Relaxed crystal structures

RbAu3Ge2 (Pmmn), relaxed in r2SCAN:
{"group": "Pmmn", "origin": 2, "cell": {"a": 4.826, "b": 12.456, "c": 4.972}, "sites": [["Rb", "2a", 0.25, 0.25, 0.1743], ["Au", "2b", 0.25, 0.75, 0.3506], ["Au", "4e", 0.25, 0.0017, 0.84], ["Ge", "4e", 0.25, 0.5499, 0.3452]]}

RbAg3Ge2 (Pmmn), relaxed in r2SCAN:
{"group": "Pmmn", "origin": 2, "cell": {"a": 4.775, "b": 12.454, "c": 5.111}, "sites": [["Rb", "2a", 0.25, 0.25, 0.1648], ["Ag", "2b", 0.25, 0.75, 0.3615], ["Ag", "4e", 0.25, -0.0073, 0.8595], ["Ge", "4e", 0.25, 0.5465, 0.3648]]}

RbPt5Ge3 (Cmcm), relaxed in r2SCAN:
{"group": "Cmcm", "cell": {"a": 4.002, "b": 13.111, "c": 12.92}, "sites": [["Rb", "4c", 0, 0.1628, 0.25], ["Pt", "4a", 0, 0, 0], ["Pt", "8f", 0, 0.2008, 0.5663], ["Pt", "8f", 0, 0.4438, 0.1414], ["Ge", "4c", 0, 0.8933, 0.25], ["Ge", "8f", 0, 0.3823, 0.543]]}
